Relaxed structures: P6/mmm AlB2(0001) on P6/mmm ScB2(10-11)

9 cells of AlB2(0001) on 5 of ScB2(10-11), with [2-1-10] along [10-1-2]; the film is strained by +1.2% and −0.6% in the plane and +0.3% along its normal. The learned potential PET-MAD placed the film on the substrate, for up to three pairs of terminations. DFT then relaxed up to 6 Å on each side of the interface, with the rest of the substrate held and the rest of the film rigid, and the same atoms of each slab alone.

The interface (36 Al, 132 B and 30 Sc atoms), relaxed in r2SCAN+rVV10:
198
Lattice="0 8.9147 0 -7.8582 -4.4573 0 0 0 38.4" pbc="T T F"
B -7.855 -1.923 7.023
B -4.712 -1.923 7.023
B -6.284 2.534 7.023
B -3.14 2.534 7.023
B -1.569 6.991 7.023
Sc -4.715 0.629 7.115
Sc -1.571 0.629 7.115
Sc -6.286 5.087 7.115
Sc -3.143 5.087 7.115
Sc 0 5.087 7.115
B -6.283 -1.355 7.481
B -3.14 -1.355 7.481
B -7.855 3.102 7.481
B -4.712 3.102 7.481
B -1.568 3.102 7.481
B -6.285 -0.185 8.951
B -3.142 -0.185 8.951
B -7.857 4.272 8.951
B -4.714 4.272 8.951
B -1.571 4.272 8.951
Sc -4.715 -2.159 9.373
Sc -6.287 2.298 9.373
Sc -3.143 2.298 9.373
Sc 0 2.298 9.373
Sc -1.572 6.755 9.373
B -4.715 0.341 9.659
B -1.572 0.341 9.659
B -6.287 4.798 9.659
B -3.144 4.798 9.659
B 0 4.798 9.659
B -6.285 -3.029 11.118
B -7.857 1.428 11.118
B -4.714 1.428 11.118
B -1.571 1.428 11.118
B -3.142 5.885 11.118
Sc -6.287 -0.516 11.469
Sc -3.144 -0.516 11.469
Sc -4.716 3.941 11.469
Sc -1.572 3.941 11.469
Sc -0.001 8.399 11.469
B -4.715 -2.482 11.825
B -6.287 1.976 11.825
B -3.143 1.976 11.825
B 0 1.976 11.825
B -1.572 6.433 11.825
B -4.715 -1.373 13.262
B -6.287 3.084 13.262
B -3.143 3.084 13.262
B 0 3.084 13.262
B -1.572 7.541 13.262
Sc -6.283 -3.318 13.635
Sc -4.715 1.139 13.631
Sc -1.574 1.137 13.631
Sc -3.142 5.59 13.618
Sc -0.003 5.596 13.635
B -6.286 -0.814 13.972
B -3.144 -0.809 13.974
B -4.715 3.64 13.969
B -1.572 3.639 13.969
B -0.001 8.102 13.973
B -7.856 -4.153 15.396
B -6.285 0.305 15.397
B -3.142 0.31 15.412
B -4.712 4.748 15.392
B -1.574 4.745 15.393
Sc -4.706 -1.649 15.769
Sc -6.287 2.818 15.758
Sc -3.142 2.809 15.83
Sc 0.001 2.822 15.764
Sc -1.578 7.267 15.766
B -1.568 0.849 16.125
B -4.719 0.851 16.125
B -6.277 5.309 16.122
B -3.143 5.292 16.083
B -0.01 5.31 16.122
B -3.139 6.403 17.405
B -6.237 -2.465 17.492
B -4.756 1.961 17.518
B -1.529 1.964 17.515
B -0.043 6.455 17.486
Sc -6.261 0.035 17.896
Sc -0.023 0.031 17.899
Sc -3.139 0.067 17.967
Sc -4.744 4.459 17.959
Sc -1.543 4.464 17.958
B -4.605 -2.022 18.194
B -7.748 -1.933 18.202
B -3.144 2.42 18.229
B -6.396 2.525 18.196
B -1.678 6.896 18.19
B -6.742 -2.69 19.695
B -7.399 1.772 19.717
B -4.06 -1.197 19.792
B -2.223 -1.2 19.793
B -7.588 -1.125 19.809
B -6.548 3.325 19.819
B -4.92 -2.698 19.855
B -4 1.837 19.855
B -2.278 1.832 19.854
B -1.359 6.213 19.857
B -4.88 0.319 20.004
B -1.403 0.311 20.006
B -7.531 -4.144 20.124
B -6.609 0.312 20.125
B -1.442 3.319 20.148
B -4.831 3.325 20.151
B -4.002 4.782 20.165
B -2.271 4.78 20.171
Al -5.744 -1.196 21.394
Al -3.14 0.342 21.405
Al -3.138 6.326 21.441
Al -0.532 7.71 21.39
Al -5.753 1.791 21.465
Al -0.525 1.789 21.468
Al -5.803 4.784 21.485
Al -0.474 4.776 21.493
Al -3.136 3.293 21.571
B -6.636 -2.64 23.125
B -4.887 -2.647 23.138
B -4.01 -1.159 23.117
B -2.259 -1.163 23.124
B -4.891 0.324 23.146
B -1.381 0.327 23.149
B -7.494 1.814 23.125
B -1.383 6.271 23.137
B -7.517 -4.134 23.179
B -7.507 -1.153 23.163
B -6.615 0.326 23.181
B -4.013 1.814 23.167
B -2.262 1.811 23.165
B -6.625 3.306 23.16
B -4.892 3.301 23.175
B -1.383 3.307 23.177
B -4.008 4.793 23.204
B -2.264 4.788 23.202
Al -5.756 -1.156 24.767
Al -3.137 0.329 24.767
Al -5.756 1.815 24.767
Al -0.517 1.815 24.767
Al -3.137 3.301 24.767
Al -5.756 4.787 24.767
Al -0.517 4.787 24.767
Al -3.137 6.272 24.767
Al -0.517 7.758 24.767
B -7.503 -4.128 26.405
B -6.628 -2.641 26.405
B -4.884 -2.642 26.405
B -7.503 -1.156 26.405
B -4.009 -1.156 26.405
B -2.264 -1.156 26.405
B -6.628 0.33 26.405
B -4.884 0.329 26.405
B -1.389 0.33 26.405
B -7.503 1.815 26.405
B -4.009 1.816 26.405
B -2.264 1.815 26.405
B -6.628 3.302 26.405
B -4.884 3.301 26.405
B -1.389 3.302 26.405
B -4.009 4.787 26.405
B -2.264 4.787 26.405
B -1.389 6.273 26.405
Al -5.759 -1.155 28.03
Al -3.14 0.331 28.03
Al -5.759 1.817 28.03
Al -0.52 1.817 28.03
Al -3.14 3.303 28.03
Al -5.759 4.789 28.03
Al -0.52 4.789 28.03
Al -3.14 6.274 28.03
Al -0.52 7.76 28.03
B -7.499 -4.128 29.624
B -6.624 -2.642 29.624
B -4.88 -2.643 29.624
B -7.499 -1.157 29.624
B -4.005 -1.156 29.624
B -2.261 -1.157 29.624
B -6.624 0.33 29.624
B -4.88 0.329 29.624
B -1.385 0.33 29.624
B -7.499 1.815 29.624
B -4.005 1.815 29.624
B -2.261 1.815 29.624
B -6.624 3.301 29.624
B -4.88 3.301 29.624
B -1.385 3.301 29.624
B -4.005 4.787 29.624
B -2.261 4.786 29.624
B -1.385 6.273 29.624
Al -5.749 -1.152 31.401
Al -3.13 0.333 31.401
Al -5.749 1.819 31.401
Al -0.51 1.819 31.401
Al -3.13 3.305 31.401
Al -5.749 4.791 31.401
Al -0.51 4.791 31.401
Al -3.13 6.277 31.401
Al -0.51 7.762 31.401

The strained slab of P6/mmm AlB2(0001) alone (36 Al and 72 B atoms), relaxed in r2SCAN+rVV10:
108
Lattice="0 8.9147 0 -7.8582 -4.4573 0 0 0 25.6" pbc="T T F"
B -7.519 -4.101 7.103
B -6.657 -2.657 7.103
B -4.9 -2.616 7.103
B -4.037 -1.171 7.102
B -7.519 -1.13 7.103
B -2.28 -1.13 7.103
B -6.657 0.315 7.103
B -1.418 0.315 7.103
B -4.9 0.356 7.103
B -7.519 1.842 7.103
B -4.037 1.801 7.102
B -2.28 1.842 7.103
B -6.657 3.286 7.103
B -4.9 3.328 7.103
B -1.418 3.286 7.103
B -4.037 4.772 7.103
B -2.28 4.813 7.103
B -1.418 6.258 7.103
Al -5.778 -1.15 8.551
Al -3.159 0.335 8.551
Al -5.778 1.821 8.551
Al -0.539 1.821 8.551
Al -3.159 3.307 8.551
Al -5.778 4.793 8.551
Al -0.539 4.793 8.551
Al -3.159 6.278 8.551
Al -0.539 7.764 8.551
B -7.522 -4.125 10.309
B -6.644 -2.637 10.309
B -4.902 -2.639 10.309
B -7.522 -1.153 10.309
B -4.025 -1.151 10.309
B -2.283 -1.153 10.309
B -6.644 0.334 10.309
B -4.902 0.333 10.309
B -1.405 0.334 10.309
B -7.522 1.818 10.309
B -4.025 1.82 10.309
B -2.283 1.818 10.309
B -6.644 3.306 10.309
B -4.902 3.304 10.309
B -1.405 3.306 10.309
B -4.025 4.792 10.309
B -2.283 4.79 10.309
B -1.405 6.278 10.309
Al -5.774 -1.152 11.909
Al -3.154 0.334 11.909
Al -5.774 1.819 11.909
Al -0.535 1.82 11.909
Al -3.154 3.305 11.909
Al -5.774 4.791 11.909
Al -0.535 4.791 11.909
Al -3.154 6.277 11.909
Al -0.535 7.763 11.909
B -7.521 -4.124 13.546
B -6.646 -2.637 13.546
B -4.901 -2.638 13.546
B -7.521 -1.152 13.546
B -4.026 -1.151 13.546
B -2.282 -1.152 13.546
B -6.646 0.335 13.546
B -4.901 0.334 13.546
B -1.407 0.335 13.546
B -7.521 1.82 13.546
B -4.026 1.82 13.546
B -2.282 1.82 13.546
B -6.646 3.306 13.546
B -4.901 3.305 13.546
B -1.407 3.306 13.546
B -4.026 4.792 13.546
B -2.282 4.791 13.546
B -1.407 6.278 13.546
Al -5.777 -1.15 15.171
Al -3.157 0.336 15.171
Al -5.777 1.822 15.171
Al -0.538 1.821 15.171
Al -3.157 3.307 15.171
Al -5.777 4.793 15.171
Al -0.538 4.793 15.171
Al -3.157 6.279 15.171
Al -0.538 7.765 15.171
B -7.517 -4.124 16.765
B -6.642 -2.638 16.765
B -4.897 -2.638 16.765
B -7.517 -1.152 16.765
B -4.022 -1.152 16.765
B -2.278 -1.152 16.765
B -6.642 0.334 16.765
B -4.897 0.334 16.765
B -1.403 0.334 16.765
B -7.517 1.819 16.765
B -4.022 1.82 16.765
B -2.278 1.819 16.765
B -6.642 3.306 16.765
B -4.897 3.305 16.765
B -1.403 3.306 16.765
B -4.022 4.791 16.765
B -2.278 4.791 16.765
B -1.403 6.277 16.765
Al -5.766 -1.148 18.542
Al -3.147 0.338 18.542
Al -5.766 1.824 18.542
Al -0.528 1.824 18.542
Al -3.147 3.309 18.542
Al -5.766 4.795 18.542
Al -0.528 4.795 18.542
Al -3.147 6.281 18.542
Al -0.528 7.767 18.542

The interface (36 Al, 132 B and 30 Sc atoms), relaxed in r2SCAN+rVV10:
198
Lattice="0 8.9147 0 -7.8582 -4.4573 0 0 0 38.4" pbc="T T F"
B -7.855 -1.923 6.916
B -4.712 -1.923 6.916
B -6.284 2.534 6.916
B -3.14 2.534 6.916
B -1.569 6.991 6.916
Sc -4.715 0.629 7.008
Sc -1.571 0.629 7.008
Sc -6.286 5.087 7.008
Sc -3.143 5.087 7.008
Sc 0 5.087 7.008
B -6.283 -1.355 7.373
B -3.14 -1.355 7.373
B -7.855 3.102 7.373
B -4.712 3.102 7.373
B -1.568 3.102 7.373
B -6.285 -0.185 8.844
B -3.142 -0.185 8.844
B -7.857 4.272 8.844
B -4.714 4.272 8.844
B -1.571 4.272 8.844
Sc -4.715 -2.159 9.266
Sc -6.287 2.298 9.266
Sc -3.143 2.298 9.266
Sc 0 2.298 9.266
Sc -1.572 6.755 9.266
B -4.715 0.341 9.552
B -1.572 0.341 9.552
B -6.287 4.798 9.552
B -3.144 4.798 9.552
B 0 4.798 9.552
B -6.285 -3.029 11.011
B -7.857 1.428 11.011
B -4.714 1.428 11.011
B -1.571 1.428 11.011
B -3.142 5.885 11.011
Sc -6.287 -0.516 11.362
Sc -3.144 -0.516 11.362
Sc -4.716 3.941 11.362
Sc -1.572 3.941 11.362
Sc -0.001 8.399 11.362
B -4.715 -2.482 11.718
B -6.287 1.976 11.718
B -3.143 1.976 11.718
B 0 1.976 11.718
B -1.572 6.433 11.718
B -4.715 -1.373 13.155
B -6.287 3.084 13.155
B -3.143 3.084 13.155
B 0 3.084 13.155
B -1.572 7.541 13.155
Sc -6.287 -3.323 13.517
Sc -4.716 1.133 13.524
Sc -1.575 1.133 13.517
Sc -3.142 5.591 13.515
Sc -0.001 5.591 13.516
B -6.29 -0.822 13.872
B -3.143 -0.818 13.867
B -4.716 3.638 13.86
B -1.571 3.635 13.867
B -0.004 8.093 13.869
B -6.289 0.294 15.311
B -3.144 0.294 15.31
B -0.004 0.291 15.298
B -4.715 4.747 15.285
B -1.57 4.75 15.299
Sc -7.854 -1.646 15.668
Sc -4.715 -1.645 15.665
Sc -6.287 2.806 15.669
Sc -3.143 2.807 15.668
Sc -1.573 7.267 15.669
B -4.717 0.843 16.029
B -1.567 0.839 16.01
B -6.3 5.296 15.991
B -3.134 5.297 15.991
B -0.008 5.295 16.012
B -6.282 -2.502 17.372
B -1.567 1.948 17.384
B -3.148 6.414 17.369
B -0.006 6.405 17.387
B -4.715 1.939 17.463
Sc -6.275 0.004 17.832
Sc -3.161 0.01 17.826
Sc -0.003 -0.001 17.845
Sc -4.72 4.461 17.751
Sc -1.573 4.457 17.842
B -7.837 -1.981 18.147
B -4.72 -1.991 18.07
B -6.317 2.474 18.099
B -3.125 2.477 18.094
B -1.603 6.94 18.147
Al -6.14 -2.711 19.584
Al -1.519 1.771 19.591
Al -3.296 6.21 19.585
Al -0.066 6.227 19.594
Al -6.079 3.642 19.993
Al -3.363 3.647 19.994
Al -7.642 -0.661 20.256
Al -1.779 -0.661 20.25
Al -4.736 0.877 20.264
B -6.477 -2.022 21.754
B -5.581 5.405 21.843
B -3.845 5.403 21.838
B -2.95 6.897 21.755
B -5.579 -0.528 21.894
B -3.853 -0.529 21.893
B -6.45 0.94 21.949
B -2.983 0.941 21.941
B -1.238 0.932 21.863
B -5.593 2.418 21.919
B -3.841 2.419 21.916
B -0.379 2.425 21.89
B -1.239 3.911 21.946
B -0.336 5.394 21.865
B -1.191 6.88 21.886
B -0.329 8.373 21.938
B -6.458 3.913 22.036
B -2.972 3.912 22.034
Al -7.315 -3.483 23.391
Al -4.71 -2.029 23.355
Al -7.323 -0.544 23.44
Al -2.102 -0.542 23.439
Al -7.335 2.415 23.439
Al -2.088 2.415 23.441
Al -4.712 3.933 23.439
Al -2.11 5.431 23.391
Al -4.711 0.907 23.478
B -6.45 -2.042 25.102
B -5.575 -0.556 25.102
B -3.831 -0.556 25.102
B -6.45 0.929 25.102
B -2.956 0.93 25.102
B -1.212 0.929 25.102
B -5.575 2.416 25.102
B -3.831 2.415 25.102
B -0.337 2.416 25.102
B -6.45 3.901 25.102
B -2.956 3.902 25.102
B -1.212 3.901 25.102
B -5.575 5.387 25.102
B -3.831 5.387 25.102
B -0.337 5.387 25.102
B -2.956 6.873 25.102
B -1.212 6.872 25.102
B -0.337 8.359 25.102
Al -7.323 -3.528 26.738
Al -4.703 -2.042 26.738
Al -7.323 -0.556 26.738
Al -2.084 -0.556 26.738
Al -4.703 0.929 26.738
Al -7.323 2.415 26.738
Al -2.084 2.415 26.738
Al -4.703 3.901 26.738
Al -2.084 5.387 26.738
B -6.442 -2.044 28.338
B -5.567 -0.557 28.338
B -3.823 -0.558 28.338
B -6.442 0.928 28.338
B -2.948 0.929 28.338
B -1.204 0.928 28.338
B -5.567 2.414 28.338
B -3.823 2.414 28.338
B -0.328 2.414 28.338
B -6.442 3.9 28.338
B -2.948 3.9 28.338
B -1.204 3.9 28.338
B -5.567 5.386 28.338
B -3.823 5.385 28.338
B -0.328 5.386 28.338
B -2.948 6.872 28.338
B -1.204 6.871 28.338
B -0.328 8.357 28.338
Al -7.312 -3.525 30.083
Al -4.692 -2.039 30.083
Al -7.312 -0.553 30.083
Al -2.073 -0.553 30.083
Al -4.692 0.933 30.083
Al -7.312 2.419 30.083
Al -2.073 2.419 30.083
Al -4.692 3.904 30.083
Al -2.073 5.39 30.083
B -6.436 -2.039 31.587
B -5.563 -0.553 31.587
B -3.817 -0.553 31.587
B -6.436 0.933 31.587
B -2.943 0.933 31.587
B -1.198 0.933 31.587
B -5.563 2.419 31.587
B -3.817 2.419 31.587
B -0.324 2.419 31.587
B -6.436 3.905 31.587
B -2.943 3.905 31.587
B -1.198 3.905 31.587
B -5.563 5.39 31.587
B -3.817 5.39 31.587
B -0.324 5.39 31.587
B -2.943 6.876 31.587
B -1.198 6.876 31.587
B -0.324 8.362 31.587

The strained slab of P6/mmm AlB2(0001) alone (36 Al and 72 B atoms), relaxed in r2SCAN+rVV10:
108
Lattice="0 8.9147 0 -7.8582 -4.4573 0 0 0 25.6" pbc="T T F"
Al -0.731 5.991 6.848
Al -5.926 -2.875 6.914
Al -0.808 1.569 6.905
Al -3.038 3.011 6.94
Al -3.385 5.664 6.921
Al -7.066 3.632 7.035
Al -2.183 -0.638 7.442
Al -4.763 0.949 7.42
Al -7.254 -0.61 7.451
B -2.956 3.88 9.037
B -0.34 5.348 9.044
B -2.969 6.84 9.046
B -6.438 -2.071 9.06
B -5.564 -0.566 9.068
B -3.835 -0.571 9.052
B -6.45 0.91 9.097
B -2.958 0.912 9.109
B -1.221 0.897 9.077
B -5.595 2.395 9.054
B -3.84 2.386 9.055
B -0.348 2.383 9.063
B -6.464 3.878 9.109
B -1.231 3.856 9.066
B -5.584 5.373 9.085
B -3.844 5.369 9.095
B -1.204 6.83 9.062
B -0.334 8.327 9.1
Al -7.323 -3.547 10.586
Al -4.705 -2.064 10.585
Al -7.336 -0.574 10.62
Al -2.088 -0.574 10.628
Al -4.713 0.918 10.635
Al -7.334 2.392 10.595
Al -2.084 2.401 10.593
Al -4.698 3.867 10.551
Al -2.088 5.362 10.571
B -6.459 -2.049 12.267
B -5.585 -0.562 12.267
B -3.84 -0.563 12.267
B -6.459 0.923 12.267
B -2.965 0.924 12.267
B -1.221 0.923 12.267
B -5.585 2.409 12.267
B -3.84 2.409 12.267
B -0.346 2.409 12.267
B -6.459 3.894 12.267
B -2.965 3.895 12.267
B -1.221 3.894 12.267
B -5.585 5.381 12.267
B -3.84 5.38 12.267
B -0.346 5.381 12.267
B -2.965 6.867 12.267
B -1.221 6.866 12.267
B -0.346 8.353 12.267
Al -7.332 -3.534 13.903
Al -4.712 -2.049 13.903
Al -7.332 -0.563 13.903
Al -2.093 -0.563 13.903
Al -4.712 0.923 13.903
Al -7.332 2.409 13.903
Al -2.093 2.409 13.903
Al -4.712 3.894 13.903
Al -2.093 5.38 13.903
B -6.452 -2.05 15.503
B -5.576 -0.564 15.504
B -3.832 -0.564 15.503
B -6.452 0.922 15.503
B -2.957 0.922 15.504
B -1.213 0.922 15.503
B -5.576 2.408 15.504
B -3.832 2.407 15.503
B -0.337 2.408 15.504
B -6.452 3.893 15.503
B -2.957 3.894 15.504
B -1.213 3.893 15.503
B -5.576 5.379 15.504
B -3.832 5.379 15.503
B -0.337 5.379 15.504
B -2.957 6.865 15.504
B -1.213 6.865 15.503
B -0.337 8.351 15.504
Al -7.321 -3.531 17.249
Al -4.702 -2.045 17.249
Al -7.321 -0.559 17.249
Al -2.082 -0.559 17.249
Al -4.702 0.926 17.249
Al -7.321 2.412 17.249
Al -2.082 2.412 17.249
Al -4.702 3.898 17.249
Al -2.082 5.384 17.249
B -6.446 -2.045 18.753
B -5.572 -0.559 18.753
B -3.826 -0.559 18.753
B -6.446 0.926 18.753
B -2.952 0.927 18.753
B -1.207 0.927 18.753
B -5.572 2.412 18.753
B -3.826 2.412 18.753
B -0.333 2.412 18.753
B -6.446 3.898 18.753
B -2.952 3.898 18.753
B -1.207 3.898 18.753
B -5.572 5.384 18.753
B -3.826 5.384 18.753
B -0.333 5.384 18.753
B -2.952 6.87 18.753
B -1.207 6.87 18.753
B -0.333 8.356 18.753
